Relaxed structures from a DFT study of O substituting for N at the (11-21) twin boundary in WC-type TaN

They can include metastable forms and reference structures, such as a clean host or a free molecule. Learned potentials proposed many of the starting structures, and made any amorphous part.

A slab (87 N, 1 O and 88 Ta atoms, net moment 0.4 μB), relaxed in r2SCAN with the first 20 atoms held:
176
Lattice="5.0862 6.4738 0 -5.0862 6.4738 0 0 0 41.15" pbc="T T F"
N 0.192 1.809 18.744
N -2.351 5.046 18.744
N 2.735 5.046 18.744
N 0.192 8.283 18.744
Ta -1.455 3.15 19.436
Ta -3.998 6.387 19.436
Ta 1.088 6.387 19.436
Ta -1.455 9.624 19.436
N 0.006 4.425 20.268
N -2.537 7.662 20.268
N 2.549 7.662 20.268
N 0.006 10.899 20.268
Ta 1.469 3.154 21.1
Ta -1.074 6.39 21.1
Ta 4.012 6.39 21.1
Ta 1.469 9.627 21.1
N -0.179 1.813 21.79
N -2.722 5.05 21.79
N 2.364 5.05 21.79
N -0.179 8.287 21.79
Ta -1.452 3.263 6.503
Ta -3.995 6.499 6.503
Ta 1.091 6.499 6.503
Ta -1.452 9.736 6.503
N 0.131 4.688 7.097
N -2.413 7.925 7.097
N 2.674 7.925 7.097
N 0.131 11.162 7.097
Ta 1.023 2.698 7.665
Ta -1.52 5.935 7.665
Ta 3.566 5.935 7.665
Ta 1.023 9.172 7.665
N 0.211 0.734 8.32
N -2.332 3.971 8.32
N 2.754 3.971 8.32
N 0.211 7.208 8.32
Ta -1.526 2.002 9.007
Ta -4.069 5.239 9.007
Ta 1.017 5.239 9.007
Ta -1.526 8.476 9.007
N 0.189 3.288 9.667
N -2.354 6.525 9.667
N 2.732 6.525 9.667
N 0.189 9.762 9.667
Ta 1.029 1.336 10.316
Ta -1.514 4.573 10.316
Ta 3.572 4.573 10.316
Ta 1.029 7.809 10.316
N 0.183 5.862 10.966
N -2.36 9.099 10.966
N 2.726 9.099 10.966
N 0.183 12.336 10.966
Ta 1.028 3.907 11.621
Ta -1.515 7.144 11.621
Ta 3.571 7.144 11.621
Ta 1.028 10.381 11.621
N 0.179 1.954 12.277
N -2.364 5.191 12.277
N 2.723 5.191 12.277
N 0.179 8.428 12.277
Ta -1.514 3.241 12.931
Ta -4.057 6.478 12.931
Ta 1.029 6.478 12.931
Ta -1.514 9.715 12.931
N 0.182 4.528 13.585
N -2.361 7.765 13.585
N 2.725 7.765 13.585
N 0.182 11.002 13.585
Ta 1.029 2.575 14.24
Ta -1.514 5.812 14.24
Ta 3.572 5.812 14.24
Ta 1.029 9.049 14.24
N 0.182 0.621 14.893
N -2.361 3.857 14.893
N 2.725 3.857 14.893
N 0.182 7.094 14.893
Ta 1.029 5.146 15.549
Ta -1.514 8.383 15.549
Ta 3.572 8.383 15.549
Ta 1.029 11.62 15.549
N 0.186 3.192 16.198
N -2.357 6.429 16.198
N 2.729 6.429 16.198
N 0.186 9.666 16.198
Ta -1.515 4.486 16.856
Ta -4.058 7.723 16.856
Ta 1.028 7.723 16.856
Ta -1.515 10.96 16.856
N 0.192 5.763 17.52
N -2.351 9 17.52
N 2.735 9 17.52
N 0.192 12.237 17.52
Ta 1.038 3.806 18.189
Ta -1.505 7.043 18.189
Ta 3.581 7.043 18.189
Ta 1.038 10.28 18.189
Ta -1.025 3.81 22.346
Ta -3.568 7.047 22.346
Ta 1.519 7.047 22.346
Ta -1.025 10.284 22.346
N -0.179 5.767 23.015
N -2.722 9.004 23.015
N 2.364 9.003 23.015
N -0.179 12.24 23.015
Ta 1.528 4.49 23.68
Ta -1.015 7.727 23.68
Ta 4.071 7.727 23.68
Ta 1.528 10.963 23.68
N -0.173 3.196 24.337
N -2.716 6.433 24.337
N 2.37 6.433 24.337
N -0.173 9.67 24.337
Ta -1.016 5.15 24.987
Ta -3.559 8.387 24.986
Ta 1.527 8.387 24.987
Ta -1.016 11.624 24.987
N -0.169 0.624 25.642
N -2.712 3.861 25.642
N 2.374 3.861 25.642
N -0.169 7.098 25.642
Ta -1.017 2.579 26.296
Ta -3.56 5.816 26.296
Ta 1.527 5.816 26.296
Ta -1.016 9.053 26.296
N -0.168 4.532 26.949
N -2.712 7.769 26.95
N 2.375 7.769 26.95
N -0.169 11.006 26.95
Ta 1.527 3.245 27.604
Ta -1.016 6.483 27.605
Ta 4.07 6.482 27.605
Ta 1.527 9.72 27.606
N -0.168 1.958 28.259
N -2.71 5.196 28.259
N 2.376 5.196 28.259
N -0.166 8.433 28.259
Ta -1.015 3.91 28.913
Ta -3.557 7.146 28.913
Ta 1.53 7.149 28.917
Ta -1.014 10.384 28.915
N -0.164 5.864 29.565
N -2.711 9.1 29.565
N 2.377 9.1 29.569
N -0.167 12.338 29.568
Ta -1.019 1.339 30.224
Ta -3.561 4.575 30.222
Ta 1.523 4.575 30.216
Ta -1.016 7.813 30.22
N -0.176 3.295 30.873
N -2.716 6.532 30.871
N 2.367 6.537 30.876
N -0.172 9.769 30.87
Ta 1.531 2.002 31.53
Ta 4.077 5.247 31.532
Ta -1.013 5.253 31.531
Ta 1.537 8.495 31.546
N -0.176 0.731 32.207
N -2.71 3.956 32.179
N 2.352 3.952 32.182
N -0.176 7.197 32.187
Ta -0.985 2.679 32.851
Ta -3.551 5.893 32.883
Ta 1.53 5.907 32.859
Ta -1.019 9.127 32.866
N -0.122 4.677 33.42
N -2.677 7.908 33.438
N -0.129 11.143 33.416
N 2.452 7.949 33.48
Ta 1.472 3.311 34.1
Ta 3.898 6.396 34.14
Ta -1.176 6.451 34.152
Ta 1.344 9.686 34.174
O -0.136 2.141 34.621
N 2.412 5.205 34.633
N -2.682 5.259 34.65
N -0.156 8.538 34.662

A slab (87 N, 1 O and 88 Ta atoms, net moment 0.2 μB), relaxed in r2SCAN with the first 20 atoms held:
176
Lattice="5.0862 6.4738 0 -5.0862 6.4738 0 0 0 41.15" pbc="T T F"
N 0.192 1.809 18.744
N -2.351 5.046 18.744
N 2.735 5.046 18.744
N 0.192 8.283 18.744
Ta -1.455 3.15 19.436
Ta -3.998 6.387 19.436
Ta 1.088 6.387 19.436
Ta -1.455 9.624 19.436
N 0.006 4.425 20.268
N -2.537 7.662 20.268
N 2.549 7.662 20.268
N 0.006 10.899 20.268
Ta 1.469 3.154 21.1
Ta -1.074 6.39 21.1
Ta 4.012 6.39 21.1
Ta 1.469 9.627 21.1
N -0.179 1.813 21.79
N -2.722 5.05 21.79
N 2.364 5.05 21.79
N -0.179 8.287 21.79
Ta -1.452 3.263 6.503
Ta -3.995 6.499 6.503
Ta 1.092 6.5 6.503
Ta -1.452 9.736 6.503
N 0.131 4.688 7.097
N -2.412 7.925 7.097
N 2.674 7.925 7.097
N 0.131 11.162 7.097
Ta 1.023 2.698 7.665
Ta -1.52 5.935 7.665
Ta 3.566 5.935 7.665
Ta 1.023 9.172 7.665
N 0.211 0.734 8.32
N -2.332 3.971 8.32
N 2.754 3.971 8.32
N 0.211 7.208 8.32
Ta -1.526 2.002 9.007
Ta -4.069 5.239 9.007
Ta 1.017 5.239 9.007
Ta -1.526 8.476 9.007
N 0.189 3.288 9.667
N -2.354 6.525 9.667
N 2.732 6.525 9.667
N 0.189 9.762 9.667
Ta 1.029 1.336 10.316
Ta -1.514 4.573 10.316
Ta 3.572 4.573 10.316
Ta 1.029 7.809 10.316
N 0.183 5.862 10.966
N -2.36 9.099 10.966
N 2.726 9.099 10.966
N 0.183 12.336 10.966
Ta 1.028 3.907 11.621
Ta -1.515 7.144 11.621
Ta 3.571 7.144 11.621
Ta 1.028 10.38 11.621
N 0.179 1.954 12.277
N -2.364 5.191 12.277
N 2.723 5.191 12.277
N 0.18 8.428 12.277
Ta -1.514 3.241 12.931
Ta -4.057 6.478 12.931
Ta 1.029 6.478 12.931
Ta -1.514 9.715 12.931
N 0.182 4.528 13.585
N -2.361 7.765 13.585
N 2.725 7.765 13.585
N 0.182 11.002 13.585
Ta 1.029 2.575 14.24
Ta -1.514 5.812 14.24
Ta 3.573 5.812 14.24
Ta 1.029 9.049 14.24
N 0.182 0.621 14.893
N -2.361 3.857 14.893
N 2.725 3.857 14.893
N 0.182 7.094 14.893
Ta 1.029 5.146 15.549
Ta -1.514 8.383 15.549
Ta 3.572 8.383 15.549
Ta 1.029 11.62 15.549
N 0.186 3.192 16.198
N -2.357 6.429 16.198
N 2.729 6.429 16.198
N 0.186 9.666 16.198
Ta -1.515 4.486 16.856
Ta -4.058 7.723 16.856
Ta 1.028 7.723 16.856
Ta -1.515 10.96 16.856
N 0.192 5.763 17.521
N -2.351 9 17.521
N 2.735 9 17.521
N 0.192 12.237 17.521
Ta 1.038 3.806 18.189
Ta -1.505 7.043 18.189
Ta 3.581 7.043 18.189
Ta 1.038 10.28 18.189
Ta -1.025 3.81 22.346
Ta -3.568 7.047 22.346
Ta 1.519 7.047 22.346
Ta -1.024 10.284 22.346
N -0.179 5.766 23.015
N -2.722 9.004 23.015
N 2.365 9.003 23.015
N -0.178 12.24 23.015
Ta 1.528 4.49 23.68
Ta -1.015 7.727 23.68
Ta 4.071 7.727 23.68
Ta 1.528 10.964 23.68
N -0.172 3.196 24.337
N -2.715 6.433 24.337
N 2.371 6.433 24.337
N -0.172 9.67 24.337
Ta -1.016 5.15 24.986
Ta -3.559 8.387 24.986
Ta 1.528 8.387 24.986
Ta -1.016 11.624 24.986
N -0.168 0.624 25.642
N -2.711 3.861 25.642
N 2.375 3.861 25.642
N -0.168 7.098 25.642
Ta -1.016 2.579 26.295
Ta -3.559 5.816 26.295
Ta 1.527 5.816 26.296
Ta -1.016 9.053 26.295
N -0.168 11.006 26.95
N -0.168 4.532 26.951
N -2.711 7.769 26.95
N 2.375 7.769 26.95
Ta 1.527 3.246 27.605
Ta -1.016 6.482 27.604
Ta 4.071 6.482 27.605
Ta 1.528 9.719 27.605
N -0.166 1.959 28.26
N -2.709 5.196 28.258
N 2.376 5.196 28.26
N -0.166 8.433 28.259
Ta -1.013 3.91 28.915
Ta -3.556 7.147 28.913
Ta 1.53 7.148 28.914
Ta -1.013 10.386 28.914
N -0.169 5.861 29.569
N -2.708 9.1 29.568
N 2.379 9.098 29.566
N -0.163 12.336 29.567
Ta -1.015 1.336 30.22
Ta -3.558 4.575 30.22
Ta 1.525 4.575 30.223
Ta -1.018 7.813 30.218
N -0.174 3.298 30.882
N -2.711 6.532 30.873
N 2.374 6.532 30.87
N -0.164 9.775 30.866
Ta 1.536 2.011 31.531
Ta 4.076 5.25 31.534
Ta -1.019 5.252 31.523
Ta 1.535 8.483 31.533
N -0.177 0.717 32.191
N -2.71 3.955 32.192
N 2.358 3.959 32.185
N -0.178 7.195 32.189
Ta -1.008 2.627 32.869
Ta -3.534 5.89 32.883
Ta 1.54 5.909 32.868
Ta -0.975 9.146 32.861
O -0.143 4.676 33.421
N -2.64 7.914 33.441
N 2.427 7.9 33.431
N -0.111 11.155 33.427
Ta -1.138 6.552 34.147
Ta 1.411 9.71 34.145
Ta 1.433 3.13 34.16
Ta 3.894 6.412 34.16
N -2.64 5.309 34.628
N 2.362 5.264 34.639
N -0.152 8.544 34.641
N -0.127 2.092 34.655

A slab (87 N, 1 O and 88 Ta atoms), relaxed in r2SCAN with the first 20 atoms held:
176
Lattice="5.0862 6.4738 0 -5.0862 6.4738 0 0 0 41.15" pbc="T T F"
N 0.192 1.809 18.744
N -2.351 5.046 18.744
N 2.735 5.046 18.744
N 0.192 8.283 18.744
Ta -1.455 3.15 19.436
Ta -3.998 6.387 19.436
Ta 1.088 6.387 19.436
Ta -1.455 9.624 19.436
N 0.006 4.425 20.268
N -2.537 7.662 20.268
N 2.549 7.662 20.268
N 0.006 10.899 20.268
Ta 1.469 3.154 21.1
Ta -1.074 6.39 21.1
Ta 4.012 6.39 21.1
Ta 1.469 9.627 21.1
N -0.179 1.813 21.79
N -2.722 5.05 21.79
N 2.364 5.05 21.79
N -0.179 8.287 21.79
Ta -1.46 3.255 6.501
Ta -4.058 6.463 6.497
Ta 1.06 6.498 6.499
Ta -1.453 9.813 6.501
N 0.131 4.672 7.122
O -2.4 7.923 7.142
N 2.668 7.918 7.097
N 0.132 11.143 7.099
Ta 1.01 2.714 7.652
Ta -1.518 5.896 7.663
Ta 3.559 5.938 7.659
Ta 1.021 9.158 7.672
N 0.225 0.736 8.31
N -2.337 3.959 8.325
N 2.75 3.962 8.323
N 0.192 7.2 8.316
Ta -1.528 1.999 9.007
Ta -4.072 5.233 9.009
Ta 1.012 5.235 9.01
Ta -1.52 8.48 9.021
N 0.185 3.285 9.667
N -2.356 6.531 9.658
N 2.725 6.528 9.668
N 0.184 9.758 9.668
Ta 1.029 1.338 10.312
Ta -1.518 4.57 10.318
Ta 3.569 4.574 10.317
Ta 1.026 7.807 10.319
N 0.179 5.861 10.967
N -2.358 9.098 10.964
N 2.725 9.098 10.967
N 0.182 12.337 10.965
Ta 1.027 3.907 11.622
Ta -1.517 7.143 11.621
Ta 3.571 7.145 11.62
Ta 1.027 10.38 11.622
N 0.179 1.954 12.276
N -2.365 5.191 12.276
N 2.722 5.191 12.277
N 0.178 8.428 12.278
Ta -1.515 3.241 12.931
Ta -4.058 6.479 12.93
Ta 1.028 6.478 12.932
Ta -1.515 9.715 12.931
N 0.181 4.528 13.585
N -2.362 7.765 13.584
N 2.724 7.765 13.585
N 0.181 11.002 13.584
Ta 1.029 2.575 14.24
Ta -1.514 5.812 14.24
Ta 3.572 5.812 14.24
Ta 1.029 9.049 14.24
N 0.182 0.621 14.893
N -2.361 3.857 14.893
N 2.725 3.857 14.893
N 0.182 7.094 14.893
Ta 1.029 5.146 15.549
Ta -1.514 8.383 15.549
Ta 3.572 8.383 15.549
Ta 1.029 11.62 15.549
N 0.185 3.192 16.198
N -2.358 6.429 16.198
N 2.728 6.429 16.198
N 0.185 9.666 16.198
Ta -1.515 4.486 16.856
Ta -4.058 7.723 16.856
Ta 1.028 7.723 16.856
Ta -1.515 10.96 16.856
N 0.192 5.763 17.52
N -2.351 9 17.52
N 2.735 9 17.52
N 0.192 12.237 17.52
Ta 1.038 3.806 18.189
Ta -1.505 7.043 18.189
Ta 3.581 7.043 18.189
Ta 1.038 10.28 18.189
Ta -1.025 3.81 22.346
Ta -3.568 7.047 22.346
Ta 1.518 7.047 22.346
Ta -1.025 10.284 22.346
N -0.179 5.767 23.015
N -2.722 9.004 23.015
N 2.364 9.004 23.015
N -0.179 12.24 23.015
Ta 1.528 4.49 23.68
Ta -1.015 7.727 23.68
Ta 4.071 7.727 23.68
Ta 1.528 10.964 23.68
N -0.173 3.196 24.337
N -2.716 6.433 24.337
N 2.37 6.433 24.337
N -0.173 9.67 24.337
Ta -1.016 5.15 24.987
Ta -3.559 8.387 24.987
Ta 1.527 8.387 24.987
Ta -1.016 11.624 24.987
N -0.169 0.624 25.641
N -2.712 3.861 25.641
N 2.374 3.861 25.641
N -0.169 7.098 25.641
Ta -1.017 2.579 26.296
Ta -3.56 5.816 26.296
Ta 1.526 5.816 26.296
Ta -1.017 9.053 26.296
N -0.169 4.532 26.95
N -2.712 7.769 26.95
N 2.374 7.769 26.95
N -0.169 11.006 26.95
Ta 1.526 3.245 27.605
Ta -1.017 6.482 27.605
Ta 4.069 6.482 27.605
Ta 1.526 9.719 27.605
N -0.168 1.959 28.259
N -2.711 5.195 28.259
N 2.375 5.195 28.259
N -0.168 8.432 28.259
Ta -1.015 3.91 28.914
Ta -3.558 7.147 28.914
Ta 1.528 7.147 28.914
Ta -1.015 10.384 28.914
N -0.167 5.863 29.566
N -2.71 9.1 29.566
N 2.376 9.1 29.566
N -0.167 12.337 29.566
Ta -1.02 1.338 30.22
Ta -3.563 4.575 30.22
Ta 1.523 4.575 30.22
Ta -1.02 7.812 30.22
N -0.174 3.297 30.871
N -2.717 6.534 30.871
N 2.369 6.534 30.871
N -0.174 9.771 30.871
Ta 1.529 2.013 31.535
Ta -1.014 5.25 31.535
Ta 4.072 5.25 31.535
Ta 1.529 8.486 31.535
N -0.181 0.725 32.187
N -2.724 3.962 32.187
N 2.362 3.962 32.187
N -0.181 7.198 32.187
Ta -1.005 2.657 32.864
Ta -3.547 5.894 32.864
Ta 1.538 5.894 32.864
Ta -1.004 9.131 32.864
N -0.122 4.687 33.43
N -2.665 7.924 33.43
N 2.421 7.923 33.43
N -0.122 11.161 33.429
Ta 1.361 3.209 34.163
Ta -1.181 6.446 34.162
Ta 3.905 6.446 34.162
Ta 1.362 9.683 34.163
N -0.159 2.066 34.648
N -2.702 5.303 34.648
N 2.384 5.303 34.648
N -0.159 8.54 34.648

A slab (88 N and 88 Ta atoms), relaxed in r2SCAN with the first 20 atoms held:
176
Lattice="5.0862 6.4738 0 -5.0862 6.4738 0 0 0 41.15" pbc="T T F"
N 0.192 1.809 18.744
N -2.351 5.046 18.744
N 2.735 5.046 18.744
N 0.192 8.283 18.744
Ta -1.455 3.15 19.436
Ta -3.998 6.387 19.436
Ta 1.088 6.387 19.436
Ta -1.455 9.624 19.436
N 0.006 4.425 20.268
N -2.537 7.662 20.268
N 2.549 7.662 20.268
N 0.006 10.899 20.268
Ta 1.469 3.154 21.1
Ta -1.074 6.39 21.1
Ta 4.012 6.39 21.1
Ta 1.469 9.627 21.1
N -0.179 1.813 21.79
N -2.722 5.05 21.79
N 2.364 5.05 21.79
N -0.179 8.287 21.79
Ta -1.452 3.263 6.503
Ta -3.995 6.499 6.503
Ta 1.091 6.499 6.503
Ta -1.452 9.736 6.503
N 0.131 4.688 7.097
N -2.413 7.925 7.097
N 2.674 7.925 7.097
N 0.13 11.162 7.097
Ta 1.023 2.698 7.665
Ta -1.52 5.935 7.665
Ta 3.566 5.935 7.665
Ta 1.022 9.172 7.665
N 0.211 0.734 8.32
N -2.332 3.971 8.32
N 2.754 3.971 8.32
N 0.211 7.208 8.32
Ta -1.526 2.002 9.007
Ta -4.07 5.239 9.007
Ta 1.017 5.239 9.007
Ta -1.526 8.476 9.007
N 0.189 3.288 9.667
N -2.354 6.525 9.667
N 2.732 6.525 9.667
N 0.189 9.762 9.667
Ta 1.029 1.336 10.316
Ta -1.514 4.572 10.316
Ta 3.572 4.572 10.316
Ta 1.029 7.809 10.316
N 0.183 5.862 10.966
N -2.36 9.099 10.966
N 2.726 9.099 10.966
N 0.183 12.336 10.966
Ta 1.028 3.907 11.621
Ta -1.515 7.144 11.621
Ta 3.571 7.144 11.621
Ta 1.028 10.38 11.621
N 0.179 1.954 12.277
N -2.364 5.191 12.277
N 2.723 5.191 12.277
N 0.179 8.428 12.277
Ta -1.514 3.241 12.931
Ta -4.057 6.478 12.931
Ta 1.029 6.478 12.931
Ta -1.514 9.715 12.931
N 0.182 4.528 13.585
N -2.361 7.765 13.585
N 2.725 7.765 13.585
N 0.182 11.002 13.585
Ta 1.029 2.575 14.24
Ta -1.514 5.812 14.24
Ta 3.572 5.812 14.24
Ta 1.029 9.049 14.24
N 0.182 0.62 14.893
N -2.361 3.857 14.893
N 2.725 3.857 14.893
N 0.182 7.094 14.893
Ta 1.029 5.146 15.549
Ta -1.514 8.383 15.549
Ta 3.572 8.383 15.549
Ta 1.029 11.62 15.549
N 0.186 3.192 16.198
N -2.357 6.429 16.198
N 2.729 6.429 16.198
N 0.186 9.666 16.198
Ta -1.515 4.486 16.856
Ta -4.058 7.723 16.856
Ta 1.028 7.723 16.856
Ta -1.515 10.96 16.856
N 0.192 5.763 17.52
N -2.351 9 17.52
N 2.735 9 17.52
N 0.192 12.237 17.52
Ta 1.038 3.806 18.189
Ta -1.505 7.043 18.189
Ta 3.581 7.043 18.189
Ta 1.038 10.28 18.189
Ta -1.025 3.81 22.346
Ta -3.568 7.047 22.346
Ta 1.518 7.047 22.346
Ta -1.025 10.284 22.346
N -0.179 5.767 23.015
N -2.722 9.004 23.015
N 2.364 9.004 23.015
N -0.179 12.24 23.015
Ta 1.528 4.49 23.68
Ta -1.015 7.727 23.68
Ta 4.071 7.727 23.68
Ta 1.528 10.964 23.68
N -0.173 3.196 24.337
N -2.716 6.433 24.337
N 2.37 6.433 24.337
N -0.173 9.67 24.337
Ta -1.016 5.15 24.987
Ta -3.559 8.387 24.987
Ta 1.527 8.387 24.987
Ta -1.016 11.624 24.987
N -0.169 0.624 25.641
N -2.712 3.861 25.641
N 2.374 3.861 25.641
N -0.169 7.098 25.641
Ta -1.017 2.579 26.296
Ta -3.56 5.816 26.296
Ta 1.527 5.816 26.296
Ta -1.017 9.053 26.296
N -0.169 4.532 26.95
N -2.712 7.769 26.95
N 2.374 7.769 26.95
N -0.169 11.006 26.95
Ta 1.526 3.245 27.605
Ta -1.017 6.482 27.605
Ta 4.07 6.482 27.605
Ta 1.526 9.719 27.605
N -0.167 1.959 28.259
N -2.711 5.196 28.259
N 2.376 5.196 28.259
N -0.168 8.432 28.259
Ta -1.014 3.91 28.914
Ta -3.558 7.147 28.914
Ta 1.529 7.147 28.914
Ta -1.014 10.384 28.914
N -0.167 5.863 29.566
N -2.71 9.1 29.566
N 2.376 9.1 29.566
N -0.167 12.337 29.567
Ta -1.02 1.338 30.22
Ta -3.563 4.575 30.22
Ta 1.523 4.575 30.22
Ta -1.02 7.812 30.22
N -0.174 3.297 30.871
N -2.717 6.534 30.871
N 2.369 6.534 30.871
N -0.174 9.771 30.871
Ta 1.529 2.013 31.535
Ta -1.014 5.25 31.535
Ta 4.072 5.25 31.535
Ta 1.529 8.487 31.536
N -0.181 0.725 32.187
N -2.724 3.962 32.187
N 2.363 3.962 32.187
N -0.181 7.199 32.187
Ta -1.004 2.658 32.864
Ta -3.547 5.894 32.863
Ta 1.539 5.894 32.864
Ta -1.005 9.131 32.864
N -0.122 4.686 33.429
N -2.665 7.924 33.43
N 2.421 7.924 33.43
N -0.121 11.161 33.43
Ta 1.362 3.209 34.162
Ta -1.181 6.445 34.162
Ta 3.906 6.446 34.163
Ta 1.361 9.683 34.163
N -0.159 2.067 34.648
N -2.701 5.302 34.648
N 2.385 5.303 34.648
N -0.159 8.54 34.648
